Relaxed surfaces of Pd3As (P42/n)

Miller indices refer to the conventional cell with roughly a = 10.0 Å, c = 4.9 Å. A slab's termination, or an adsorbate's site, needn't be the most stable one. Unless it was free, the lattice is the bulk crystal's, which may come from another functional.

A (100) slab (8 As and 24 Pd atoms), relaxed in RPBE:
32
Lattice="4.9443 0 0 0 10.2142 0 0 0 23.878" pbc="T T F"
As 2.456 0.309 7.291
Pd 4.937 1.075 7.418
Pd 1.404 6.844 7.874
Pd 3.709 8.497 7.988
Pd 2.394 2.608 8.205
Pd 3.795 5.443 8.589
As 4.824 3.157 8.744
Pd 1.264 9.537 9.282
As 0.012 7.317 9.754
Pd 3.703 0.707 9.881
Pd 1.358 4.77 9.926
Pd 2.528 7.33 10.584
Pd 1.181 1.901 10.738
Pd 3.784 3.59 11.024
As 2.314 10.026 11.665
Pd 4.838 9.1 11.83
Pd 4.838 6.221 12.048
As 2.314 5.295 12.213
Pd 3.784 1.517 12.855
Pd 1.181 3.206 13.14
Pd 2.528 7.992 13.294
Pd 1.358 0.337 13.952
Pd 3.703 4.4 13.997
As 0.012 8.004 14.124
Pd 1.264 5.785 14.596
As 4.824 1.95 15.134
Pd 3.795 9.878 15.289
Pd 2.394 2.499 15.673
Pd 3.709 6.824 15.891
Pd 1.404 8.477 16.004
Pd 4.937 4.032 16.46
As 2.456 4.798 16.587

A (100) slab with H added as an adsorbate (16 As, 1 H and 48 Pd atoms), relaxed in RPBE with the first 42 atoms held:
65
Lattice="9.8886 0 0 0 10.2142 0 0 0 23.878" pbc="T T F"
As 2.456 0.309 6.041
As 7.401 0.309 6.041
Pd 4.937 1.075 6.168
Pd 9.881 1.075 6.168
Pd 1.404 6.844 6.624
Pd 6.348 6.844 6.624
Pd 3.709 8.497 6.738
Pd 8.654 8.497 6.738
Pd 2.394 2.608 6.955
Pd 7.338 2.608 6.955
Pd 3.795 5.443 7.339
Pd 8.739 5.443 7.339
As 4.824 3.157 7.494
As 9.768 3.157 7.494
Pd 1.264 9.537 8.032
Pd 6.208 9.537 8.032
As 0.012 7.317 8.504
As 4.956 7.317 8.504
Pd 3.703 0.707 8.631
Pd 8.647 0.707 8.631
Pd 1.358 4.77 8.676
Pd 6.303 4.77 8.676
Pd 2.528 7.33 9.334
Pd 7.473 7.33 9.334
Pd 1.181 1.901 9.488
Pd 6.126 1.901 9.488
Pd 3.784 3.59 9.774
Pd 8.728 3.59 9.774
As 2.314 10.026 10.415
As 7.258 10.026 10.415
Pd 4.838 9.1 10.58
Pd 9.782 9.1 10.58
Pd 4.838 6.221 10.798
Pd 9.782 6.221 10.798
As 2.314 5.295 10.963
As 7.258 5.295 10.963
Pd 3.784 1.517 11.605
Pd 8.728 1.517 11.605
Pd 1.181 3.206 11.89
Pd 6.126 3.206 11.89
Pd 2.528 7.992 12.044
Pd 7.473 7.992 12.044
Pd 1.359 0.337 12.703
Pd 6.278 0.336 12.705
Pd 8.642 4.4 12.742
Pd 3.701 4.413 12.757
As 0.014 8 12.861
As 4.996 8.011 12.865
Pd 1.26 5.778 13.341
Pd 6.195 5.782 13.354
As 4.813 1.979 13.875
As 9.761 1.952 13.885
Pd 8.732 9.882 14.023
Pd 3.809 9.863 14.1
Pd 2.385 2.512 14.425
Pd 7.329 2.519 14.421
Pd 8.659 6.818 14.627
Pd 3.71 6.871 14.672
Pd 1.341 8.491 14.815
Pd 6.373 8.464 14.764
Pd 9.868 4.037 15.207
Pd 4.925 4.05 15.221
H 3.112 8.555 15.201
As 2.444 4.815 15.347
As 7.394 4.815 15.36

A (100) slab with H added as an adsorbate (16 As, 1 H and 48 Pd atoms), relaxed in RPBE with the first 42 atoms held:
65
Lattice="9.8886 0 0 0 10.2142 0 0 0 23.878" pbc="T T F"
As 2.456 0.309 6.041
As 7.401 0.309 6.041
Pd 4.937 1.075 6.168
Pd 9.881 1.075 6.168
Pd 1.404 6.844 6.624
Pd 6.348 6.844 6.624
Pd 3.709 8.497 6.738
Pd 8.654 8.497 6.738
Pd 2.394 2.608 6.955
Pd 7.338 2.608 6.955
Pd 3.795 5.443 7.339
Pd 8.739 5.443 7.339
As 4.824 3.157 7.494
As 9.768 3.157 7.494
Pd 1.264 9.537 8.032
Pd 6.208 9.537 8.032
As 0.012 7.317 8.504
As 4.956 7.317 8.504
Pd 3.703 0.707 8.631
Pd 8.647 0.707 8.631
Pd 1.358 4.77 8.676
Pd 6.303 4.77 8.676
Pd 2.528 7.33 9.334
Pd 7.473 7.33 9.334
Pd 1.181 1.901 9.488
Pd 6.126 1.901 9.488
Pd 3.784 3.59 9.774
Pd 8.728 3.59 9.774
As 2.314 10.026 10.415
As 7.258 10.026 10.415
Pd 4.838 9.1 10.58
Pd 9.782 9.1 10.58
Pd 4.838 6.221 10.798
Pd 9.782 6.221 10.798
As 2.314 5.295 10.963
As 7.258 5.295 10.963
Pd 3.784 1.517 11.605
Pd 8.728 1.517 11.605
Pd 1.181 3.206 11.89
Pd 6.126 3.206 11.89
Pd 2.528 7.992 12.044
Pd 7.473 7.992 12.044
Pd 1.349 0.337 12.75
Pd 6.289 0.345 12.718
Pd 3.704 4.391 12.748
Pd 8.649 4.397 12.743
As 4.96 8.007 12.879
As 9.88 8.009 12.87
Pd 1.266 5.774 13.341
Pd 6.213 5.776 13.345
As 4.828 2.018 13.868
As 9.719 1.999 13.866
Pd 8.72 9.894 14.037
Pd 3.828 9.933 14.089
Pd 2.378 2.516 14.447
Pd 7.309 2.544 14.452
H 2.098 10.004 14.518
Pd 3.734 6.786 14.631
Pd 8.67 6.798 14.633
Pd 1.411 8.405 14.786
Pd 6.361 8.458 14.756
Pd 4.91 4.069 15.243
Pd 9.853 4.057 15.226
As 2.416 4.811 15.369
As 7.36 4.831 15.392
